Relaxed structures from a DFT study of HF adsorbed on Ge(100)-(2×1), with one H on each dimer atom

They can include metastable forms and reference structures, such as a clean host or a free molecule. Learned potentials proposed many of the starting structures, and made any amorphous part.

A slab (FGe56H25), relaxed in r2SCAN+rVV10 with the first 32 atoms held:
82
Lattice="11.3135 0 0 0 11.3135 0 0 0 28" pbc="T T F"
H 3.677 0.849 5.007
H 9.331 0.846 5
H 4.808 1.98 5.007
H 10.467 1.982 5
H 0.846 3.674 5
H 6.505 3.677 5.007
H 1.982 4.811 5
H 7.637 4.808 5.007
H 3.674 6.503 5
H 9.334 6.505 5.007
H 4.811 7.639 5
H 10.465 7.637 5.007
H 0.849 9.334 5.007
H 6.503 9.331 5
H 1.98 10.465 5.007
H 7.639 10.467 5
Ge 2.828 0 5.937
Ge 8.485 0 5.937
Ge 0 2.828 5.937
Ge 5.657 2.828 5.937
Ge 2.828 5.657 5.937
Ge 8.485 5.657 5.937
Ge 0 8.485 5.937
Ge 5.657 8.485 5.937
Ge 1.414 1.414 7.352
Ge 7.071 1.414 7.352
Ge 4.243 4.243 7.352
Ge 9.899 4.243 7.352
Ge 1.414 7.071 7.352
Ge 7.071 7.071 7.352
Ge 4.243 9.899 7.352
Ge 9.899 9.899 7.352
Ge 11.291 0.022 8.759
Ge 8.509 2.806 8.755
Ge 2.806 2.851 8.758
Ge 0.021 5.636 8.758
Ge 5.633 5.68 8.759
Ge 2.85 8.464 8.757
Ge 8.463 8.507 8.759
Ge 5.679 11.29 8.757
Ge 4.242 1.412 10.081
Ge 7.075 4.244 10.078
Ge 9.9 7.073 10.086
Ge 1.412 9.897 10.085
Ge 9.898 1.414 10.253
Ge 1.415 4.245 10.254
Ge 4.238 7.072 10.255
Ge 7.07 9.898 10.255
Ge 5.664 2.825 11.434
Ge 8.484 5.658 11.445
Ge 2.828 11.312 11.445
Ge 0.006 8.479 11.452
Ge 11.308 2.835 11.711
Ge 2.823 5.662 11.717
Ge 5.654 8.485 11.715
Ge 8.488 11.311 11.713
Ge 1.482 1.325 12.997
Ge 6.993 1.5 12.998
Ge 4.338 4.168 12.98
Ge 9.816 4.331 13.004
Ge 7.151 6.988 13.003
Ge 1.33 7.149 13.021
Ge 9.982 9.813 13.001
Ge 4.152 9.977 13.006
Ge 3.371 2.288 14.217
Ge 5.136 0.523 14.258
Ge 7.954 3.362 14.26
Ge 6.187 5.124 14.262
Ge 10.777 6.189 14.274
Ge 9.013 7.953 14.261
Ge 2.297 9.01 14.276
Ge 0.531 10.775 14.266
F 2.684 5.432 15.642
H 5.495 0.169 15.711
H 2.994 2.703 15.672
H 8.33 2.978 15.701
H 2.824 4.512 15.68
H 5.798 5.492 15.702
H 11.13 5.811 15.719
H 8.629 8.337 15.7
H 2.677 8.643 15.718
H 0.149 11.166 15.704

A slab (FGe56H25), relaxed in r2SCAN+rVV10 with the first 32 atoms held:
82
Lattice="11.3135 0 0 0 11.3135 0 0 0 28" pbc="T T F"
H 3.677 0.849 5.007
H 9.331 0.846 5
H 4.808 1.98 5.007
H 10.467 1.982 5
H 0.846 3.674 5
H 6.505 3.677 5.007
H 1.982 4.811 5
H 7.637 4.808 5.007
H 3.674 6.503 5
H 9.334 6.505 5.007
H 4.811 7.639 5
H 10.465 7.637 5.007
H 0.849 9.334 5.007
H 6.503 9.331 5
H 1.98 10.465 5.007
H 7.639 10.467 5
Ge 2.828 0 5.937
Ge 8.485 0 5.937
Ge 0 2.828 5.937
Ge 5.657 2.828 5.937
Ge 2.828 5.657 5.937
Ge 8.485 5.657 5.937
Ge 0 8.485 5.937
Ge 5.657 8.485 5.937
Ge 1.414 1.414 7.352
Ge 7.071 1.414 7.352
Ge 4.243 4.243 7.352
Ge 9.899 4.243 7.352
Ge 1.414 7.071 7.352
Ge 7.071 7.071 7.352
Ge 4.243 9.899 7.352
Ge 9.899 9.899 7.352
Ge 11.29 0.022 8.757
Ge 8.506 2.807 8.757
Ge 2.807 2.85 8.758
Ge 0.023 5.635 8.759
Ge 5.635 5.679 8.757
Ge 2.851 8.462 8.757
Ge 8.463 8.508 8.758
Ge 5.679 11.292 8.759
Ge 4.245 1.416 10.086
Ge 7.071 4.244 10.083
Ge 9.898 7.071 10.082
Ge 1.413 9.897 10.08
Ge 9.897 1.414 10.252
Ge 1.416 4.243 10.255
Ge 4.242 7.069 10.254
Ge 7.07 9.899 10.255
Ge 5.657 2.834 11.449
Ge 8.484 5.658 11.444
Ge -0.001 8.485 11.443
Ge 2.826 11.312 11.44
Ge 8.485 0 11.714
Ge 11.31 2.829 11.708
Ge 2.831 5.656 11.718
Ge 5.662 8.477 11.713
Ge 1.491 1.33 12.993
Ge 6.999 1.509 13.005
Ge 4.332 4.165 13.014
Ge 9.813 4.323 12.997
Ge 7.151 6.979 13.008
Ge 1.328 7.151 13.002
Ge 9.98 9.814 13.002
Ge 4.149 9.964 12.994
Ge 5.107 0.537 14.218
Ge 3.342 2.305 14.255
Ge 7.963 3.365 14.278
Ge 6.193 5.122 14.285
Ge 10.78 6.184 14.259
Ge 9.015 7.95 14.26
Ge 2.287 9.014 14.264
Ge 0.527 10.784 14.259
H 5.48 0.164 15.685
H 2.968 2.651 15.703
H 8.377 2.98 15.704
H 5.816 5.516 15.72
H 11.159 5.806 15.701
H 8.642 8.329 15.703
H 2.673 8.641 15.706
H 0.153 11.165 15.701
H 5.648 1.719 16.547
F 5.754 2.617 16.772
